Relaxed point defects in AgIn3Sb2Te2 (P-4m2)

Each is one defect in a periodic cell, named by the atoms that it adds and removes. Nearby atoms may have rearranged, and its site needn't be the most stable one. Unless it was free, the lattice is the bulk crystal's, which may come from another functional.

One interstitial Cl atom (Ag6ClIn18Sb12Te12, charge +1), relaxed in r2SCAN+rVV10:
49
Lattice="-9.157 4.5785 0 -9.157 -9.157 0 4.5785 0 13.0058" pbc="T T T"
Ag -9.085 -0.121 0.002
Ag -4.502 -0.013 0.05
Ag -9.179 -4.662 0.079
Te -11.627 -4.441 1.303
Te -6.714 -4.436 1.282
Te -11.386 0.054 1.523
Te -6.824 0.06 1.545
Te -16.116 -4.499 1.593
Te -2.24 0.072 1.603
In -11.534 -6.635 3.046
In -6.771 -6.627 3.034
In -11.502 -2.269 3.111
In -6.859 -2.28 3.108
In -2.286 -2.256 3.24
In -6.863 2.341 3.246
Sb -9.148 -5.99 4.494
Sb -9.182 -2.677 4.694
Cl 0.035 0.569 4.692
Sb -13.754 -2.282 4.79
Sb -4.617 -2.328 4.795
Sb -9.157 1.922 4.85
Sb -4.541 2.259 4.818
In -13.762 -4.595 6.391
In -9.152 -0.4 6.429
In -4.594 -0.061 6.432
In -4.554 -4.597 6.452
In -9.154 -4.618 6.918
In -0.013 -0.709 6.906
Sb -2.269 -4.603 8.08
Sb -6.879 -0.048 8.073
Sb -11.598 -4.57 8.211
Sb -6.737 -4.591 8.241
Sb -2.388 -0.032 8.168
Sb 2.359 0.002 8.158
In -6.808 2.251 9.721
In -6.887 -6.89 9.849
In -6.819 -2.257 9.804
In -2.307 -2.334 9.783
In -11.53 -2.239 9.789
In -2.314 2.264 9.801
Te 0.049 -2.207 11.347
Te -9.183 -2.262 11.356
Te -9.2 -6.897 11.453
Te -4.61 -6.935 11.502
Te -4.56 -2.394 11.473
Te -4.597 2.164 11.454
Ag -8.954 0.062 12.816
Ag -9.407 -4.544 12.872
Ag -4.605 4.458 12.967

One interstitial Cl atom (Ag12ClIn36Sb24Te24, charge -1), relaxed in r2SCAN+rVV10:
97
Lattice="-9.157 0 13.0058 -13.7356 9.157 0 -13.7356 -9.157 0" pbc="T T T"
Ag -13.734 -4.585 0.003
Ag -9.166 -4.569 0.009
Ag -9.161 -0.003 0.01
Ag -4.566 0.001 0.006
Ag -9.163 4.56 0.003
Te -25.176 0.001 1.398
Te -20.593 -4.601 1.529
Te -16.039 -4.552 1.525
Te -11.451 -4.557 1.539
Te -16.021 0.004 1.542
Te -11.453 -0.002 1.549
Te -6.864 0 1.549
Te -20.596 4.6 1.532
Te -16.042 4.565 1.524
Te -11.451 4.553 1.532
Te -20.591 -0.001 1.575
Te -2.289 0.008 1.575
In -16.067 -6.823 3.221
In -25.197 -2.258 3.205
In -20.573 -2.326 3.22
In -16.011 -2.282 3.222
In -11.449 -2.294 3.21
In -6.897 -2.287 3.226
In -25.177 2.251 3.214
In -20.561 2.322 3.22
In -16.004 2.292 3.218
In -11.443 2.292 3.208
In -6.89 2.288 3.225
In -16.076 6.837 3.218
Sb -13.804 -6.784 4.841
Sb -22.836 -2.373 4.839
Cl -25.187 0.001 4.836
Sb -22.82 2.352 4.846
Sb -13.815 6.805 4.843
Sb -18.347 -6.869 4.86
Sb -18.292 -2.29 4.858
Sb -13.727 -2.266 4.854
Sb -9.175 -2.283 4.862
Sb -18.281 2.286 4.858
Sb -13.722 2.281 4.851
Sb -9.17 2.27 4.862
Sb -18.353 6.87 4.861
In -22.873 -4.611 6.511
In -18.32 -4.579 6.501
In -13.763 -4.541 6.504
In -27.472 0.014 6.47
In -22.903 -0.014 6.468
In -18.312 -0.003 6.508
In -13.733 0.009 6.5
In -9.169 -0.007 6.505
In -4.593 0.001 6.511
In -22.869 4.595 6.511
In -18.319 4.576 6.498
In -13.767 4.558 6.498
Sb -25.192 -4.55 8.125
Sb -29.778 0.003 8.144
Sb -20.595 -0.006 8.143
Sb -16.018 0.001 8.139
Sb -11.452 0.001 8.146
Sb -6.883 -0.002 8.149
Sb -25.187 4.551 8.127
Sb -20.594 -4.589 8.161
Sb -16.038 -4.566 8.153
Sb -25.187 0.004 8.212
Sb -20.592 4.582 8.161
Sb -16.038 4.571 8.151
In -11.45 -2.312 9.747
In -11.452 2.315 9.746
In -20.599 -6.875 9.792
In -29.772 -2.284 9.766
In -25.189 -2.28 9.809
In -20.591 -2.284 9.778
In -16.033 -2.281 9.782
In -29.773 2.288 9.768
In -25.183 2.284 9.815
In -20.592 2.276 9.775
In -16.032 2.285 9.778
In -20.597 6.87 9.791
Te -22.913 -6.86 11.432
Te -13.729 -2.276 11.432
Te -13.73 2.273 11.432
Te -22.91 6.856 11.431
Te -32.04 -2.315 11.454
Te -27.497 -2.299 11.456
Te -22.879 -2.306 11.452
Te -18.307 -2.289 11.459
Te -32.042 2.304 11.456
Te -27.495 2.292 11.456
Te -22.873 2.294 11.458
Te -18.306 2.274 11.455
Ag -27.474 -4.594 12.982
Ag -31.994 -0.004 12.964
Ag -27.473 -0.001 13.004
Ag -22.893 -0.006 12.993
Ag -9.195 0 12.967
Ag -27.478 4.593 12.98
Ag -22.896 4.582 13.004
